Relaxed structures from a DFT study of the gas-phase ligand exchange MoI4 + SiH2Cl2 → MoClI3 + SiH2ClI

They can include metastable forms and fragments. Learned potentials proposed many of the starting structures.

The reactants' complex (2 Cl, 2 H, 4 I, 1 Mo and 1 Si atoms, triplet), relaxed in ωB97X-D3(BJ):
10
pbc="F F F"
Mo 0.423 -2.088 -0.778
I -0.252 -2.097 1.667
I -0.188 -4.362 -1.705
I -0.9 -0.379 -2.101
I 2.923 -1.823 -1.079
Cl -0.983 3.365 -0.626
Si -0.489 2.118 0.91
H -1.461 1.014 0.965
H -0.449 2.905 2.156
Cl 1.375 1.346 0.59
